Relaxed point defects in Ca2Bi2O5 (P-1)

Each is one defect in a periodic cell, named by the atoms that it adds and removes. Nearby atoms may have rearranged, and its site needn't be the most stable one. Unless it was free, the lattice is the bulk crystal's, which may come from another functional.

Zn in place of one Bi atom (Bi11Ca12O30Zn, charge +1), loosely relaxed in HSE06:
54
Lattice="10.1091 0.0398 0.0247 -0.621 10.1467 0.0039 -4.7666 -3.4631 8.723" pbc="T T T"
Bi 2.636 5.671 0.08
O 6.149 9.196 0.142
Ca 8.339 0.811 0.245
O 7.636 6.63 0.593
O 8.835 3.939 0.715
O 3.131 8.246 0.679
O 0.279 0.759 1.207
Ca 5.146 1.036 1.26
Ca -0.328 6.139 1.436
Ca 1.927 2.334 1.509
Bi 6.156 7.94 1.775
O 1.929 5.405 2.023
O 0.541 8.235 2.044
O 7.21 1.452 2.338
O 4.074 2.711 2.389
Bi 2.665 8.309 2.689
O 8.234 -1.114 2.932
O 5.452 -0.711 2.934
O 2.634 0.175 2.937
Ca -1.594 3.204 2.897
Bi 0.408 -0.139 3.039
Bi 4.64 4.587 3.021
O -0.762 5.281 3.616
O 0.948 2.484 3.688
O 6.603 4.36 3.716
Bi 6.971 0.314 4.07
Ca 1.354 4.814 4.252
Ca 3.309 1.796 4.514
Bi -2.237 6.32 4.663
O 3.776 4.179 4.908
O -1.822 1.768 5.001
O 5.497 1.303 5.122
Zn -0.068 2.476 5.368
O -2.991 -1.12 5.691
O 2.115 6.525 5.716
Ca 6.375 3.355 5.794
Bi 4.239 6.917 5.809
O -0.725 7.386 5.94
Bi 1.896 -1.668 6.115
O 0.658 3.865 6.376
O -2.576 5.193 6.407
O 4.098 -1.572 6.835
O 3.038 1.522 6.823
Bi -1.334 -0.968 7.082
Ca 2.754 4.208 7.236
Ca 5.216 0.424 7.277
Ca -0.512 5.489 7.434
O 4.356 5.87 7.551
O 1.55 -1.513 8.139
O -3.966 2.801 8.057
O -2.774 0.182 8.331
O -1.622 -2.442 8.508
Ca -3.697 5.808 8.556
Bi 2.253 1.157 8.689

Zn in place of one Bi atom (Bi11Ca12O30Zn, atomic moments summing to 0.9 μB), loosely relaxed in HSE06:
54
Lattice="10.1091 0.0398 0.0247 -0.621 10.1467 0.0039 -4.7666 -3.4631 8.723" pbc="T T T"
Bi 2.631 5.641 0.085
O 6.173 9.212 0.09
Ca 8.348 0.829 0.241
O 7.656 6.636 0.499
O 3.127 8.184 0.649
O 8.811 3.956 0.717
O 0.286 0.748 1.208
Ca 5.19 1.076 1.266
Ca -0.342 6.147 1.436
Ca 1.93 2.304 1.568
Bi 6.182 7.908 1.686
O 1.921 5.409 2.027
O 0.565 8.223 2.009
O 7.251 1.457 2.31
O 4.084 2.72 2.399
Bi 2.725 8.336 2.676
O 5.441 -0.721 2.84
O 7.716 8.874 2.768
Ca -1.587 3.206 2.914
Bi 0.35 -0.232 3.002
O 2.604 0.16 2.972
Bi 4.615 4.597 3.055
O -0.772 5.301 3.605
O 0.952 2.555 3.7
O 6.587 4.363 3.714
Bi 6.979 0.317 4.079
Ca 1.359 4.878 4.257
Ca 3.283 1.794 4.53
Bi -2.262 6.329 4.656
O 3.752 4.143 4.919
O 5.461 1.302 5.147
O -1.828 1.945 5.082
Zn -0.06 2.559 5.381
O 2.154 6.589 5.695
Ca 6.416 3.33 5.792
Bi 4.347 7.074 5.81
O -0.74 7.365 5.933
O -3.171 -1.512 5.963
Bi 1.884 -1.656 6.1
O 0.701 3.936 6.379
O -2.579 5.2 6.411
O 4.062 -1.51 6.848
O 2.992 1.453 6.8
Bi -1.444 -1.07 7.1
Ca 2.789 4.316 7.187
Ca 5.208 0.439 7.3
Ca -0.515 5.509 7.443
O 4.406 5.96 7.523
O 1.548 -1.49 8.133
O -3.972 2.78 8.059
O -2.808 0.15 8.388
Ca -3.676 5.8 8.548
O -1.563 -2.499 8.599
Bi 2.228 1.155 8.673

Zn in place of one Bi atom (Bi11Ca12O30Zn, charge -1), loosely relaxed in HSE06:
54
Lattice="10.1091 0.0398 0.0247 -0.621 10.1467 0.0039 -4.7666 -3.4631 8.723" pbc="T T T"
Bi 2.575 5.622 0.09
O 6.184 9.251 0.074
Ca 8.373 0.852 0.238
O 7.596 6.603 0.335
O 3.148 8.14 0.617
O 8.733 3.967 0.714
O 0.313 0.755 1.196
Ca 5.264 1.098 1.319
Ca -0.437 6.248 1.423
Ca 1.937 2.305 1.616
Bi 6.222 7.902 1.64
O 0.654 8.225 1.943
O 1.866 5.384 2.022
O 7.321 1.45 2.329
O 4.102 2.75 2.404
O 7.954 8.623 2.521
Bi 2.81 8.373 2.661
O 5.477 -0.728 2.794
Bi 0.335 -0.326 2.942
Ca -1.607 3.255 2.929
O 2.622 0.162 3.005
Bi 4.576 4.638 3.076
O -0.797 5.363 3.586
O 0.959 2.618 3.7
O 6.555 4.402 3.699
Bi 7.045 0.369 4.137
Ca 1.327 4.915 4.251
Ca 3.276 1.811 4.543
Bi -2.287 6.377 4.682
O 3.741 4.149 4.94
O -1.863 2.103 5.077
O 5.459 1.325 5.162
Zn -0.082 2.619 5.363
O 2.132 6.58 5.738
Ca 6.396 3.362 5.784
Bi 4.417 7.088 5.838
O -0.758 7.393 5.931
Bi 1.935 -1.643 6.108
O -3.181 -1.943 6.269
O 0.68 3.978 6.381
O -2.579 5.207 6.42
O 2.876 1.245 6.733
O 4.084 -1.499 6.839
Bi -1.469 -1.169 7.158
Ca 2.732 4.445 7.153
Ca 5.143 0.488 7.343
Ca -0.516 5.547 7.448
O 4.42 5.954 7.543
O -4.031 2.744 8.046
O 1.564 -1.461 8.142
O -2.855 0.113 8.395
Ca -3.644 5.858 8.528
Bi 2.141 1.122 8.639
O -1.447 -2.532 8.707
